Relaxed point defects in Rh2InGa (P4/mmm)

Each is one defect in a periodic cell, named by the atoms that it adds and removes. Nearby atoms may have rearranged, and its site needn't be the most stable one. Unless it was free, the lattice is the bulk crystal's, which may come from another functional.

One interstitial H atom (Ga8HIn8Rh16), relaxed in r2SCAN with the lattice free:
33
Lattice="-6.0106 -6.0026 0 0 12.0052 0 0 30.0131 -6.7159" pbc="T T T"
In -4.44 31.51 -6.679
In -1.55 37.513 -6.679
Rh -6 18.013 -4.895
Rh -6 20.997 -4.895
Rh -2.985 21.014 -4.888
Rh -6 24.013 -4.899
Rh -3.005 23.998 -4.888
Rh -6 27.002 -4.899
Rh -3.005 27.016 -4.888
Rh -2.985 30.001 -4.888
Ga -4.477 13.502 -3.428
Ga -4.481 16.526 -3.409
Ga -1.508 16.481 -3.409
Ga -4.496 19.505 -3.382
Ga -1.512 19.505 -3.428
Ga -4.481 22.484 -3.409
Ga -1.508 22.529 -3.409
Ga -1.494 25.507 -3.382
Rh -6 3.082 -1.937
Rh -6 6 -1.899
Rh -2.978 6.003 -1.891
Rh -6 8.999 -1.899
Rh -2.978 8.996 -1.891
Rh -6 11.918 -1.937
Rh -3.011 12.006 -1.891
Rh -3.011 14.998 -1.891
H -6 1.497 -1.467
In -4.495 -1.506 -0.034
In -1.479 1.497 -0.049
In -4.495 4.5 -0.034
In -1.495 4.497 -0.034
In -4.511 7.5 -0.049
In -1.495 10.502 -0.034
